Relaxed structures: amorphous Hf56Ti23Si21 oxide

A learned potential made each cell by melting and quenching, and DFT then relaxed it at 0 K.

A cell of the glass, with its volume free (Hf19O68Si7Ti8), relaxed in r2SCAN+rVV10:
102
Lattice="10.7994 0 0 0 10.7994 0 0 0 10.7994" pbc="T T T"
Hf 1.868 9.28 0.004
O 9.127 10.242 0.107
O 2.634 7.379 0.434
O 10.234 2.968 0.519
O 0.162 7.999 0.472
O 7.378 2.548 0.554
O 1.687 4.72 0.629
Hf 3.956 0.946 0.696
O 2.141 1.842 0.808
Hf 7.21 9.36 0.897
O 5.886 0.179 1.091
O 4.899 6.154 1.19
O 10.024 5.666 1.317
O 0.796 10.432 1.264
O 3.313 9.878 1.515
Hf 8.798 4.011 1.552
Hf 1.111 6.385 1.648
O 8.54 8.013 1.61
O 5.132 2.757 1.868
Hf 10.061 9.293 1.992
Ti 6.538 1.669 2.243
O 6.016 8.58 2.289
O 8.327 10.534 2.388
O 3.744 1.098 2.714
O 7.317 5.081 2.664
Hf 1.65 0.824 2.752
Hf 5.532 6.429 3.024
O 0.372 7.836 3.001
O 8.011 2.55 3.1
O 1.997 2.856 3.242
Hf 4.72 9.903 3.187
Ti 3.867 3.115 3.332
O 2.062 5.776 3.286
O 10.664 1.713 3.41
O 6.206 0.608 3.642
O 9.776 4.34 3.556
O 4.561 4.765 3.59
O 4.209 7.882 3.806
O 10.513 10.141 3.82
Hf 8.925 0.79 3.974
O 2.563 10.622 4.26
Hf 7.948 4.506 4.527
Hf 0.383 3.26 4.572
O 6.778 6.435 4.75
O 8.864 8.165 4.767
O 4.291 2.366 4.937
Si 2.095 5.705 4.891
Hf 0.09 8.391 4.948
O 5.364 9.59 5.222
O 2.087 4.149 5.375
O 0.644 6.308 5.372
O 9.135 2.775 5.63
Si 7.924 7.201 5.631
O 1.999 8.615 5.602
O 8.35 0.141 5.695
O 6.563 3.682 5.747
O 3.365 6.233 5.749
Hf 3.911 8.191 5.829
O 1.174 1.859 5.935
O 8.806 5.84 6.001
Hf 2.062 0.017 6.139
Ti 5.199 2.789 6.386
Hf 6.799 10.148 6.468
O 0.195 10.188 6.493
O 0.134 3.845 6.845
O 7.246 8.105 6.816
O 5.808 1.126 7.026
O 10.422 7.894 7.038
Si 9.572 2.97 7.214
Ti 2.068 3.091 7.214
O 3.51 9.786 7.159
O 3.929 3.91 7.326
Hf 10.589 5.875 7.337
O 3.123 1.476 7.36
O 4.64 7.285 7.553
O 1.785 5.638 7.815
Ti 3.569 5.697 7.789
Si 10.553 9.319 7.8
O 8.864 4.236 8.039
O 9.766 1.757 8.234
O 9.051 9.829 8.214
O 5.969 9.686 8.327
Hf 4.416 0.252 8.377
O 6.876 6.046 8.455
Ti 6.199 7.805 8.683
O 1.549 3.037 8.941
O 6.616 3.479 8.965
Si 7.621 4.753 9.005
O 0.784 9.509 9.027
O 10.1 6.432 9.12
Ti 9.074 0.401 9.392
O 7.371 0.924 9.354
O 3.895 5.678 9.579
O 5.021 1.746 9.886
O 3.202 10.603 9.914
Si 6.591 2.215 9.969
O 4.96 8.006 10.104
O 7.541 8.098 10.058
O 8.126 5.058 10.539
Hf 9.165 6.919 10.744
Ti 1.148 3.184 10.769
Si 4.116 6.768 10.753

A cell of the glass, with its volume free (Hf19O68Si7Ti8), relaxed in r2SCAN+rVV10:
102
Lattice="10.88 0 0 0 10.88 0 0 0 10.88" pbc="T T T"
O 4.93 9.49 0.308
O 8.935 7.502 0.507
O 3.914 5.544 0.563
O 7.324 4.891 0.74
O 2.786 7.98 0.73
Ti 6.38 8.445 0.737
Ti 5.027 0.429 0.843
Hf 5.507 4.279 1.043
O 10.648 9.435 1.087
O 5.435 2.327 1.323
O 9.959 3.056 1.286
Ti 10.058 1.318 1.409
Si 3.716 6.89 1.52
O 3.562 0.403 1.743
O 5.301 7.289 1.696
Hf 1.869 9.923 1.715
O 7.692 9.1 1.913
Hf 9.806 8.031 2.437
O 0.677 0.619 2.481
O 0.037 6.369 2.5
O 5.983 0.281 2.589
O 8.694 1.104 2.69
O 2.886 2.492 2.686
O 4.821 4.227 2.989
O 3.067 6.548 2.957
O 3.182 9.204 3.125
Hf 4.669 1.944 3.229
O 0.783 8.803 3.276
Ti 7.494 10.331 3.335
O 0.859 4.002 3.704
O 9.261 9.603 3.708
O 6.81 5.694 3.858
O 6.638 2.938 4.046
Ti 2.403 7.872 4.022
O 9.109 4.413 4.059
Ti 0.108 5.505 4.092
Hf 1.688 2.243 4.182
Si 5.898 4.388 4.175
O 9.19 6.963 4.248
O 6.446 9.041 4.264
Hf 8.682 2.41 4.468
Si 8.262 5.714 4.597
Hf 0.002 10.425 4.563
O 10.53 1.587 4.693
O 1.955 0.279 4.8
O 7.714 0.603 5.119
O 3.917 2.264 5.057
O 1.414 6.519 5.1
O 5.258 4.578 5.654
O 3.485 8.135 5.703
Ti 5.464 8.933 5.707
O 4.648 10.48 5.787
O 0.947 9.139 5.892
O 1.828 3.028 6.113
O 10.585 4.762 6.235
O 7.926 5.484 6.176
O 9.615 10.256 6.344
O 8.505 2.778 6.411
Hf 2.742 10.205 6.381
Si 8.106 10.854 6.575
Hf 3.859 3.3 6.794
O 7.024 9.643 6.765
Si 0.927 4.029 7
O 5.949 7.373 7.026
Hf 2.069 7.054 7.064
Ti 6.135 5.597 7.156
O 2.145 5.029 7.474
O 2.15 0.669 7.646
Hf 9.042 4.217 7.606
Hf 10.618 8.949 7.649
O 5.262 2.23 7.736
O 0.247 7.067 7.675
O 4.61 4.973 7.893
O 2.09 8.95 8.016
O 8.142 0.565 8.101
O 0.129 3.33 8.214
O 7.309 5.137 8.511
O 4.788 9.356 8.5
O 8.802 8.346 8.641
Hf 6.688 8.734 8.577
O 2.932 2.975 8.712
O 3.098 6.87 8.981
O 10.743 10.028 9.242
Si 5.214 2.223 9.341
O 8.822 2.862 9.293
Hf 2.134 1.204 9.498
Si 8.156 1.425 9.492
Hf 3.196 4.902 9.538
O 9.714 5.232 9.508
Hf 3.306 8.767 9.685
O 6.602 1.586 9.944
O 4.982 3.701 10.049
O 6.409 7.27 10.049
O 4.177 1.155 10.056
Hf 10.718 3.64 10.334
Hf 8.093 6.039 10.26
O 7.242 9.671 10.265
Hf 9.307 9.432 10.441
O 1.51 4.585 10.468
O 0.568 1.733 10.579
O 2.25 10.293 10.551
O 8.952 0.651 10.727

A cell of the glass, with its volume free (Hf19O68Si7Ti8), relaxed in r2SCAN+rVV10:
102
Lattice="10.7419 0 0 0 10.7419 0 0 0 10.7419" pbc="T T T"
O 0.781 4.11 0.174
O 4.202 1.079 0.301
Ti 5.526 2.466 0.445
O 5.659 8.1 0.529
Hf 10.232 2.612 0.579
Hf 5.485 10.184 0.726
Hf 4.171 6.695 0.816
O 1.306 10.149 0.812
Si 10.413 10.198 0.814
Si 1.589 5.28 0.968
O 0.47 6.419 1.059
O 7.971 6.489 1.196
O 9.644 0.818 1.314
O 6.587 1.196 1.3
O 2.756 7.892 1.282
O 9.666 9.052 1.638
O 8.926 3.803 1.722
Hf 6.914 4.814 1.687
O 5.215 3.471 1.856
Hf 9.795 7.093 2.23
O 4.279 10.003 2.341
O 2.338 4.915 2.352
O 5.037 5.895 2.468
O 6.845 9.499 2.47
Ti 7.732 0.288 2.654
O 0.226 2.884 2.662
Hf 2.338 9.203 2.662
Si 9.716 3.854 3.219
O 0.722 8.127 3.219
Hf 3.98 4.412 3.409
O 1.051 10.712 3.415
O 7.323 4.688 3.548
O 9.985 5.438 3.576
O 3.428 2.339 3.697
O 6.28 0.769 3.785
O 8.982 10.713 3.911
Hf 1.49 1.978 4.124
O 9.153 7.859 4.053
Hf 5.397 9.524 4.075
Ti 10.391 9.495 4.085
O 3.483 8.484 4.165
O 9.054 3.053 4.45
O 5.446 3.565 4.708
Ti 5.04 1.758 4.76
O 1.237 3.674 5.045
O 3.414 5.372 5.047
O 4.203 0.032 5.131
O 5.806 7.813 5.053
Hf 7.414 3.804 5.362
Ti 9.286 6.582 5.447
Hf 3.757 7.253 5.719
O 1.584 1.005 5.838
O 0.174 9.39 5.776
O 6.892 1.846 5.932
O 7.703 5.781 5.927
O 6.755 9.845 6.104
O 4.221 1.986 6.467
Hf 1.807 4.947 6.452
O 2.024 6.922 6.474
O 8.855 7.851 6.62
O 10.5 5.74 6.652
Hf 3.003 0.284 6.846
Hf 6.835 7.668 6.806
Ti 7.433 0.471 7.007
O 5.104 6.449 7.034
O 9.599 0.971 7.247
O 8.79 3.457 7.183
O 3.851 8.993 7.241
O 3.346 4.278 7.741
Hf 10.527 9.576 7.676
Si 9.947 2.446 7.82
O 0.739 2.976 7.831
O 6.179 3.868 7.771
Ti 4.99 2.395 8.063
O 8.417 9.811 8.094
O 6.18 1.061 8.347
Si 10.662 6.188 8.292
O 1.593 10.293 8.334
O 0.077 7.781 8.436
O 3.178 1.54 8.551
O 1.288 5.348 8.566
O 6.098 8.467 8.583
Hf 4.894 5.343 8.7
O 6.989 6.109 8.691
Si 4.469 8.555 8.698
Hf 7.96 4.249 8.893
O 9.481 5.475 9.131
Hf 2.107 3.548 9.306
O 3.992 7.127 9.329
O 9.411 2.623 9.427
O 4.484 3.339 9.705
Si 8.428 9.559 9.679
O 4.103 9.696 9.81
O 8.544 7.978 9.936
O 9.976 10.12 9.961
Hf 2.489 0.296 10.059
Ti 6.999 7.169 10.34
O 1.27 1.854 10.409
O 7.271 10.201 10.503
O 7.087 3.499 10.617
O 2.902 5.254 10.673
O 5.746 5.621 10.676
